Relaxed structures: Fm-3m LuS(100) on Pm-3m BaSnO3(100)

5 cells of LuS(100) on 4 of BaSnO3(100), with [031] along [010]; the film is strained by −2.3% and −2.3% in the plane and +0.5% along its normal. The learned potential PET-MAD placed the film on the substrate, for up to three pairs of terminations. DFT then relaxed up to 6 Å on each side of the interface, with the rest of the substrate held and the rest of the film rigid, and the same atoms of each slab alone.

The interface (20 Ba, 25 Lu, 60 O, 25 S and 20 Sn atoms), relaxed in r2SCAN+rVV10:
150
Lattice="8.2465 0 0 0 8.2465 0 0 0 48" pbc="T T F"
O 2.059 2.06 7.258
O 6.182 2.06 7.258
O 2.059 6.183 7.258
O 6.182 6.183 7.258
Ba 0.001 4.122 7.382
Ba 4.125 4.122 7.382
Ba 0.001 8.245 7.382
Ba 4.125 8.245 7.382
O 0 2.06 9.319
Sn 2.061 2.059 9.297
O 4.123 2.06 9.319
Sn 6.184 2.059 9.297
O 2.062 4.122 9.319
O 6.185 4.122 9.319
O 0 6.183 9.319
Sn 2.061 6.183 9.297
O 4.123 6.183 9.319
Sn 6.184 6.183 9.297
O 2.062 8.245 9.319
O 6.185 8.245 9.319
O 2.061 2.062 11.368
O 6.184 2.062 11.368
Ba 4.121 4.12 11.397
Ba 8.244 4.12 11.397
O 2.061 6.185 11.368
O 6.184 6.185 11.368
Ba 4.121 8.244 11.397
Ba 8.244 8.244 11.397
O 2.062 0 13.431
O 6.185 0 13.431
O 0 2.062 13.431
Sn 2.062 2.062 13.431
O 4.123 2.062 13.431
Sn 6.185 2.062 13.431
O 2.062 4.123 13.431
O 6.185 4.123 13.431
O 0 6.185 13.431
Sn 2.062 6.185 13.431
O 4.123 6.185 13.431
Sn 6.185 6.185 13.431
Ba 0 0 15.493
Ba 4.123 0 15.493
O 2.062 2.062 15.493
O 6.185 2.062 15.493
Ba 0 4.123 15.493
Ba 4.123 4.123 15.493
O 2.062 6.185 15.493
O 6.185 6.185 15.493
O 2.062 0 17.554
O 6.185 0 17.554
O 0 2.062 17.554
Sn 2.062 2.062 17.554
O 4.123 2.062 17.554
Sn 6.185 2.062 17.554
O 2.062 4.123 17.554
O 6.185 4.123 17.554
O 0 6.185 17.554
Sn 2.062 6.185 17.554
O 4.123 6.185 17.554
Sn 6.185 6.185 17.554
Ba 0 0 19.616
Ba 4.123 0 19.616
O 2.062 2.062 19.616
O 6.185 2.062 19.616
Ba 0 4.123 19.616
Ba 4.123 4.123 19.616
O 2.062 6.185 19.616
O 6.185 6.185 19.616
O 4.135 6.191 21.647
O 2.06 0.009 21.66
O 0.005 2.072 21.724
Sn 2.061 2.05 21.687
Sn 6.196 2.063 21.674
O 2.054 4.107 21.733
Sn 2.066 6.191 21.674
Sn 6.17 6.191 21.708
O 8.222 6.18 21.752
O 4.125 2.068 21.859
O 6.193 4.133 21.871
O 6.19 8.245 21.874
Ba 0.071 4.128 23.668
Ba 4.095 4.215 23.698
O 2.107 6.227 23.694
Ba 0.049 8.209 23.69
Ba 4.053 8.238 23.728
O 1.903 1.931 23.822
O 6.022 6.175 24.029
O 6.746 2.062 24.359
O 4.141 2.176 25.366
Sn 2.183 2.047 25.908
Sn 6.278 6.338 26.145
Sn 6 2.369 26.159
Sn 2.207 6.049 26.362
O 2.454 0.083 26.604
O 5.686 4.351 26.551
O 4.354 6.535 27.176
O 5.486 0.973 27.514
O 7.583 2.527 27.462
O 2.868 4.167 27.496
O 0.563 5.66 27.768
Lu 3.763 0.044 28.294
Lu 0.985 3.603 28.256
Lu 4.561 4.762 28.432
Lu 6.678 1.629 29.185
Lu 0.206 6.595 29.563
S 0.988 0.952 29.697
S 4.208 2.431 29.818
S 2.757 6.108 29.925
S 5.948 7.389 29.862
S 7.286 4.209 29.974
Lu 0.997 0.947 32.383
Lu 4.266 2.578 32.4
S 6.751 1.736 32.487
S 1.802 3.416 32.513
Lu 7.568 4.222 32.534
Lu 2.647 5.887 32.486
S 0.164 6.709 32.465
Lu 5.921 7.508 32.478
S 3.457 0.117 32.558
S 5.096 5.04 32.563
Lu 3.453 0.104 35.224
S 0.979 0.928 35.224
Lu 6.751 1.753 35.224
S 4.277 2.578 35.224
Lu 1.803 3.402 35.224
S 7.576 4.227 35.224
Lu 5.102 5.052 35.224
S 2.628 5.876 35.224
Lu 0.154 6.701 35.224
S 5.927 7.526 35.224
S 3.452 0.103 37.862
Lu 0.979 0.926 37.938
S 6.75 1.752 37.862
Lu 4.277 2.575 37.938
S 1.802 3.401 37.862
Lu 7.576 4.224 37.938
S 5.101 5.051 37.862
Lu 2.628 5.874 37.938
S 0.153 6.7 37.862
Lu 5.927 7.523 37.938
Lu 3.455 0.099 40.431
Lu 6.753 1.748 40.431
Lu 1.805 3.397 40.431
Lu 5.104 5.047 40.431
Lu 0.156 6.696 40.431
S 0.981 0.925 40.796
S 4.279 2.574 40.796
S 7.578 4.223 40.796
S 2.63 5.872 40.796
S 5.929 7.522 40.796

The strained slab of Fm-3m LuS(100) alone (25 Lu and 25 S atoms), relaxed in r2SCAN+rVV10:
50
Lattice="8.2465 0 0 0 8.2465 0 0 0 25.6" pbc="T T F"
S 0.971 0.932 7.212
S 4.27 2.581 7.212
S 7.569 4.231 7.212
S 2.621 5.88 7.212
S 5.919 7.529 7.212
Lu 3.445 0.107 7.641
Lu 6.744 1.757 7.641
Lu 1.796 3.406 7.641
Lu 5.095 5.055 7.641
Lu 0.147 6.705 7.641
Lu 0.971 0.933 10.017
Lu 4.27 2.582 10.017
Lu 7.568 4.231 10.017
Lu 2.62 5.881 10.017
Lu 5.919 7.53 10.017
S 3.445 0.108 10.188
S 6.744 1.757 10.188
S 1.796 3.407 10.188
S 5.094 5.056 10.188
S 0.146 6.705 10.188
Lu 3.445 0.109 12.802
S 0.971 0.934 12.802
Lu 6.744 1.758 12.802
S 4.27 2.583 12.802
Lu 1.796 3.408 12.802
S 7.568 4.232 12.802
Lu 5.094 5.057 12.802
S 2.62 5.882 12.802
Lu 0.146 6.706 12.802
S 5.919 7.531 12.802
S 3.444 0.108 15.441
S 6.742 1.757 15.441
S 1.795 3.407 15.441
S 5.093 5.056 15.441
S 0.145 6.705 15.441
Lu 0.971 0.931 15.517
Lu 4.27 2.581 15.517
Lu 7.568 4.23 15.517
Lu 2.62 5.879 15.517
Lu 5.919 7.529 15.517
Lu 3.447 0.104 18.009
Lu 6.745 1.754 18.009
Lu 1.798 3.403 18.009
Lu 5.096 5.052 18.009
Lu 0.148 6.702 18.009
S 0.973 0.93 18.374
S 4.272 2.579 18.374
S 7.57 4.229 18.374
S 2.623 5.878 18.374
S 5.921 7.527 18.374
